Relaxed point defects in B6AsP5 (P3m1)

Each is one defect in a periodic cell, named by the atoms that it adds and removes. Nearby atoms may have rearranged, and its site needn't be the most stable one. Unless it was free, the lattice is the bulk crystal's, which may come from another functional.

One interstitial H atom (As9B54HP45, charge +1), loosely relaxed in r2SCAN:
109
Lattice="9.6629 0 0 4.8314 8.3683 0 0 0 16.0295" pbc="T T T"
As 3.208 1.855 2.043
As 9.572 1.986 2.041
As 6.513 7.307 2.049
As 6.41 1.864 2.067
As 4.825 4.623 2.069
As 8.05 4.643 2.057
As 11.295 4.68 2.068
As 9.702 7.439 2.068
As 12.922 7.459 2.066
H 0.627 0.396 2.429
B 4.806 0.927 2.828
B 8.03 0.961 2.827
B 3.21 3.704 2.828
B 6.444 3.718 2.829
B 4.854 6.48 2.827
B 11.318 6.533 2.831
B 1.637 0.922 2.876
B 9.695 3.784 2.859
B 8.129 6.494 2.856
P 1.619 0.929 4.822
P 4.837 0.934 4.79
P 8.059 0.942 4.791
P 3.229 3.72 4.79
P 6.452 3.722 4.791
P 9.677 3.735 4.808
P 4.846 6.506 4.791
P 8.076 6.508 4.807
P 11.294 6.518 4.792
B 6.446 1.863 5.449
B 4.839 4.646 5.449
B 12.897 7.444 5.447
B 3.231 1.863 5.453
B 9.666 1.867 5.451
B 8.058 4.649 5.457
B 11.287 4.656 5.454
B 6.453 7.43 5.453
B 9.678 7.442 5.453
P 3.229 1.862 7.436
P 6.45 1.862 7.432
P 9.67 1.864 7.436
P 4.84 4.65 7.432
P 8.061 4.651 7.436
P 11.285 4.655 7.435
P 6.452 7.437 7.436
P 9.676 7.442 7.435
P 12.897 7.443 7.432
B 1.622 0.934 8.09
B 4.844 0.935 8.09
B 8.064 0.936 8.09
B 3.233 3.725 8.09
B 6.453 3.724 8.09
B 9.676 3.727 8.09
B 4.844 6.512 8.09
B 8.068 6.513 8.09
B 11.289 6.516 8.09
P 1.621 0.934 10.074
P 4.842 0.935 10.074
P 8.063 0.935 10.075
P 3.232 3.723 10.074
P 6.452 3.723 10.073
P 9.676 3.724 10.073
P 4.843 6.513 10.075
P 8.065 6.514 10.073
P 11.287 6.515 10.073
B 3.228 1.861 10.732
B 6.449 1.862 10.732
B 9.671 1.862 10.731
B 4.839 4.65 10.731
B 8.06 4.651 10.727
B 11.283 4.652 10.729
B 6.45 7.44 10.731
B 9.673 7.441 10.73
B 12.894 7.441 10.733
P 3.226 1.861 12.716
P 6.449 1.863 12.714
P 9.669 1.863 12.714
P 4.839 4.651 12.713
P 8.06 4.652 12.708
P 11.283 4.655 12.71
P 6.45 7.44 12.714
P 9.674 7.442 12.711
P 12.894 7.442 12.715
B 1.616 0.933 13.376
B 4.841 0.934 13.371
B 8.062 0.938 13.373
B 3.23 3.724 13.371
B 6.453 3.726 13.371
B 9.675 3.729 13.364
B 4.845 6.512 13.373
B 8.067 6.514 13.365
B 11.287 6.516 13.373
P 9.676 3.736 15.346
P 8.074 6.51 15.347
P 1.618 0.933 15.367
P 4.84 0.932 15.356
P 8.056 0.936 15.358
P 3.228 3.725 15.356
P 6.449 3.722 15.355
P 4.841 6.508 15.359
P 11.29 6.517 15.358
B 3.223 1.86 15.993
B 6.442 1.863 16.005
B 9.663 1.877 15.988
B 4.836 4.645 16.005
B 8.059 4.651 15.993
B 11.282 4.657 16.004
B 6.459 7.429 15.992
B 9.676 7.439 16.005
B 12.899 7.445 16.005

One interstitial H atom (As9B54HP45, atomic moments summing to 0.6 μB), loosely relaxed in r2SCAN:
109
Lattice="9.6629 0 0 4.8314 8.3683 0 0 0 16.0295" pbc="T T T"
As 9.619 1.905 2.03
As 6.466 7.378 2.027
As 3.182 1.839 2.06
As 6.404 1.86 2.052
As 4.817 4.615 2.053
As 8.054 4.643 2.063
As 11.281 4.661 2.067
As 9.68 7.436 2.064
As 12.905 7.449 2.054
B 4.796 0.927 2.819
B 8.024 0.951 2.794
B 3.204 3.691 2.82
B 6.438 3.715 2.81
B 9.673 3.738 2.817
B 4.842 6.475 2.791
B 8.078 6.502 2.812
B 11.299 6.522 2.813
B 1.408 0.81 2.922
H 0.383 0.228 3.496
P 4.859 0.941 4.781
P 8.092 0.944 4.758
P 1.67 0.962 4.838
P 3.245 3.736 4.782
P 6.462 3.73 4.772
P 9.687 3.734 4.78
P 4.864 6.532 4.756
P 8.078 6.517 4.776
P 11.3 6.523 4.775
B 6.471 1.866 5.429
B 4.853 4.669 5.431
B 8.07 4.656 5.438
B 11.295 4.662 5.441
B 9.685 7.447 5.437
B 6.476 7.454 5.448
B 12.91 7.451 5.423
B 3.273 1.887 5.462
B 9.697 1.876 5.451
P 3.251 1.875 7.431
P 6.461 1.868 7.412
P 9.681 1.875 7.428
P 4.851 4.658 7.414
P 8.071 4.657 7.422
P 11.292 4.659 7.424
P 6.466 7.444 7.424
P 9.683 7.448 7.42
P 12.905 7.45 7.41
B 1.636 0.942 8.08
B 4.858 0.941 8.085
B 8.073 0.942 8.077
B 3.245 3.734 8.086
B 6.462 3.729 8.078
B 9.684 3.734 8.088
B 4.854 6.52 8.074
B 8.077 6.518 8.083
B 11.298 6.523 8.078
P 1.628 0.938 10.062
P 4.852 0.936 10.065
P 8.073 0.938 10.06
P 3.239 3.731 10.066
P 6.461 3.729 10.063
P 9.682 3.729 10.07
P 4.85 6.518 10.057
P 8.072 6.516 10.065
P 11.294 6.518 10.063
B 3.235 1.865 10.721
B 6.458 1.865 10.72
B 9.678 1.865 10.726
B 4.846 4.657 10.721
B 8.067 4.655 10.727
B 11.289 4.657 10.728
B 6.456 7.444 10.721
B 9.679 7.443 10.724
B 12.901 7.445 10.722
P 3.233 1.864 12.703
P 6.451 1.865 12.703
P 9.672 1.868 12.708
P 4.842 4.652 12.704
P 8.063 4.653 12.708
P 11.285 4.656 12.71
P 6.456 7.442 12.704
P 9.676 7.444 12.705
P 12.893 7.443 12.705
B 1.624 0.936 13.36
B 4.843 0.936 13.366
B 8.063 0.937 13.363
B 3.233 3.724 13.367
B 6.454 3.725 13.366
B 9.677 3.73 13.368
B 4.845 6.514 13.36
B 8.071 6.515 13.363
B 11.288 6.517 13.37
P 1.615 0.933 15.345
P 8.061 0.935 15.349
P 4.843 6.511 15.345
P 8.068 6.509 15.347
P 4.838 0.933 15.354
P 3.228 3.722 15.355
P 6.449 3.724 15.351
P 9.674 3.73 15.351
P 11.286 6.515 15.356
B 3.221 1.858 15.996
B 6.442 1.862 15.992
B 9.667 1.871 15.983
B 4.834 4.646 15.994
B 8.057 4.65 15.999
B 11.282 4.654 16.003
B 6.457 7.434 15.98
B 9.672 7.44 16
B 12.896 7.442 15.995

One interstitial H atom (As19B114HP95, charge -1), relaxed in r2SCAN:
229
Lattice="11.2734 8.3683 0 -1.6105 13.9472 0 3.221 0 16.0295" pbc="T T T"
As 1.61 4.65 2.073
As 4.831 4.648 2.072
As -0.001 7.438 2.073
As 3.22 7.438 2.072
As 6.442 7.438 2.074
As 9.662 7.438 2.075
As 1.609 10.227 2.075
As 4.829 10.227 2.077
As 8.051 10.227 2.075
As 11.274 10.229 2.078
As -0.002 13.017 2.073
As 3.22 13.016 2.075
As 6.44 13.016 2.073
As 9.663 13.016 2.073
As 1.609 15.806 2.075
As 4.829 15.806 2.074
As 8.051 15.806 2.074
As 6.44 18.594 2.077
As 9.661 18.596 2.073
B 1.61 0.928 2.829
B 3.221 3.718 2.826
B 1.61 6.508 2.825
B 4.831 6.507 2.826
B 8.052 6.507 2.827
B -0.002 9.296 2.826
B 3.22 9.295 2.827
B 6.441 9.296 2.827
B 9.662 9.297 2.828
B 1.608 12.085 2.826
B 4.83 12.085 2.828
B 8.051 12.086 2.825
B 11.273 12.087 2.828
B 3.22 14.875 2.826
B 6.44 14.874 2.826
B 9.662 14.875 2.825
B 4.83 17.664 2.827
B 8.052 17.664 2.827
B 9.662 20.454 2.827
P 1.61 0.927 4.79
P 3.22 3.717 4.788
P 1.61 6.506 4.788
P 4.832 6.506 4.787
P 8.052 6.506 4.789
P -0.002 9.295 4.788
P 3.22 9.295 4.788
P 6.441 9.296 4.788
P 9.662 9.296 4.79
P 1.609 12.084 4.788
P 4.831 12.085 4.789
P 8.051 12.085 4.787
P 11.273 12.085 4.789
P 3.219 14.874 4.788
P 6.441 14.875 4.788
P 9.662 14.875 4.787
P 4.831 17.663 4.788
P 8.052 17.664 4.788
P 9.662 20.453 4.789
B 6.44 7.438 5.45
B 3.22 13.016 5.45
B 9.661 13.017 5.45
B 6.44 18.594 5.45
B 3.22 1.859 5.452
B 1.61 4.648 5.451
B 4.83 4.648 5.451
B 3.221 7.437 5.451
B 9.662 7.437 5.453
B 1.609 10.224 5.45
B 4.83 10.226 5.452
B 8.05 10.228 5.452
B 11.272 10.227 5.452
B -0.001 13.015 5.452
B 6.441 13.016 5.451
B 4.829 15.805 5.451
B 8.051 15.806 5.451
B 11.272 15.805 5.451
B 9.661 18.593 5.452
P 3.219 1.859 7.434
P 1.609 4.649 7.432
P 4.83 4.649 7.434
P 3.22 7.438 7.433
P 6.44 7.438 7.431
P 9.662 7.437 7.435
P 1.61 10.227 7.431
P 4.83 10.227 7.434
P 8.052 10.227 7.433
P 11.272 10.227 7.434
P -0.002 13.017 7.434
P 3.22 13.015 7.431
P 6.442 13.016 7.433
P 9.663 13.017 7.431
P 4.83 15.805 7.434
P 8.052 15.807 7.433
P 11.273 15.806 7.434
P 6.44 18.595 7.431
P 9.662 18.596 7.433
B 1.612 0.929 8.098
B 3.22 3.718 8.096
B 6.441 3.717 8.095
B 1.61 6.507 8.096
B 4.831 6.508 8.095
B 8.047 6.504 8.091
B 3.22 9.296 8.096
B 6.441 9.296 8.095
B 9.659 9.298 8.097
B 1.613 12.083 8.092
B 4.831 12.086 8.095
B 8.053 12.086 8.095
B 11.273 12.09 8.093
B 3.22 14.874 8.095
B 6.442 14.875 8.095
B 9.662 14.875 8.096
B 8.051 17.665 8.095
B 11.273 17.664 8.096
B 9.662 20.451 8.097
P 3.221 3.719 10.079
P 6.441 3.716 10.079
P 1.613 6.504 10.078
P 4.828 6.508 10.078
P 8.042 6.503 10.07
P 3.218 9.296 10.079
P 6.438 9.297 10.078
P 9.657 9.296 10.079
P 12.887 9.298 10.08
P 1.617 12.082 10.071
P 4.833 12.088 10.078
P 8.053 12.087 10.078
P 11.274 12.091 10.073
P 3.223 14.874 10.079
P 6.443 14.875 10.078
P 9.661 14.874 10.079
P 8.049 17.663 10.078
P 11.274 17.66 10.078
P 9.662 20.447 10.079
B 3.226 1.861 10.739
B 8.049 4.648 10.737
B 4.831 4.65 10.738
B 3.219 7.438 10.738
B 6.437 7.439 10.737
B 9.663 7.437 10.738
B 1.609 10.227 10.738
B 4.827 10.228 10.738
B 8.045 10.23 10.739
B 11.27 10.221 10.74
B 3.222 13.015 10.737
B 6.444 13.017 10.738
B 9.664 13.018 10.738
B 12.884 13.017 10.738
B 4.832 15.804 10.738
B 8.05 15.807 10.738
B 11.274 15.803 10.738
B 9.662 18.587 10.739
B 11.269 21.385 10.738
H 11.273 8.36 11.942
P 3.227 1.863 12.724
P 4.832 4.653 12.721
P 8.055 4.658 12.721
P 3.22 7.44 12.72
P 6.446 7.439 12.721
P 9.711 7.464 12.697
P 1.605 10.239 12.722
P 4.825 10.228 12.72
P 8.045 10.23 12.724
P 11.271 10.176 12.702
P 3.214 13.017 12.721
P 6.442 13.018 12.72
P 9.669 13.012 12.722
P 12.878 13.01 12.721
P 4.835 15.807 12.72
P 8.05 15.806 12.72
P 11.275 15.802 12.721
P 9.663 18.587 12.724
P 11.224 21.412 12.698
B 3.223 3.722 13.379
B 6.445 3.72 13.378
B 4.832 6.512 13.378
B 8.062 6.517 13.375
B 11.274 6.484 13.397
B 3.214 9.301 13.378
B 6.435 9.299 13.38
B 9.644 9.306 13.396
B 12.901 9.307 13.397
B 1.598 12.096 13.376
B 4.829 12.09 13.378
B 8.051 12.088 13.38
B 11.273 12.072 13.378
B 3.227 14.877 13.379
B 6.443 14.875 13.38
B 9.662 14.872 13.378
B 12.888 14.869 13.377
B 8.049 17.661 13.38
B 11.275 17.659 13.379
P 3.22 3.718 15.366
P 6.442 3.719 15.365
P 4.83 6.509 15.364
P 8.052 6.508 15.355
P 11.273 6.501 15.371
P 3.217 9.299 15.364
P 6.439 9.297 15.366
P 9.657 9.298 15.37
P 12.889 9.3 15.372
P 4.831 12.087 15.365
P 8.052 12.084 15.366
P 11.273 12.083 15.357
P 3.221 14.876 15.366
P 6.443 14.875 15.366
P 9.663 14.872 15.364
P 12.883 14.873 15.363
P 8.052 17.664 15.366
P 11.273 17.664 15.365
P 12.882 20.457 15.356
B 3.222 1.861 16.02
B 4.83 4.65 16.012
B 8.052 4.652 16.011
B 3.218 7.44 16.011
B 6.442 7.436 16.011
B 9.661 7.436 16.015
B 12.883 7.438 16.015
B 4.828 10.228 16.013
B 8.049 10.226 16.019
B 11.272 10.226 16.015
B 3.218 13.016 16.012
B 6.442 13.016 16.013
B 9.664 13.014 16.013
B 12.88 13.015 16.013
B 4.832 15.807 16.013
B 8.053 15.806 16.013
B 11.273 15.806 16.012
B 9.662 18.594 16.019
B 12.881 18.601 16.012
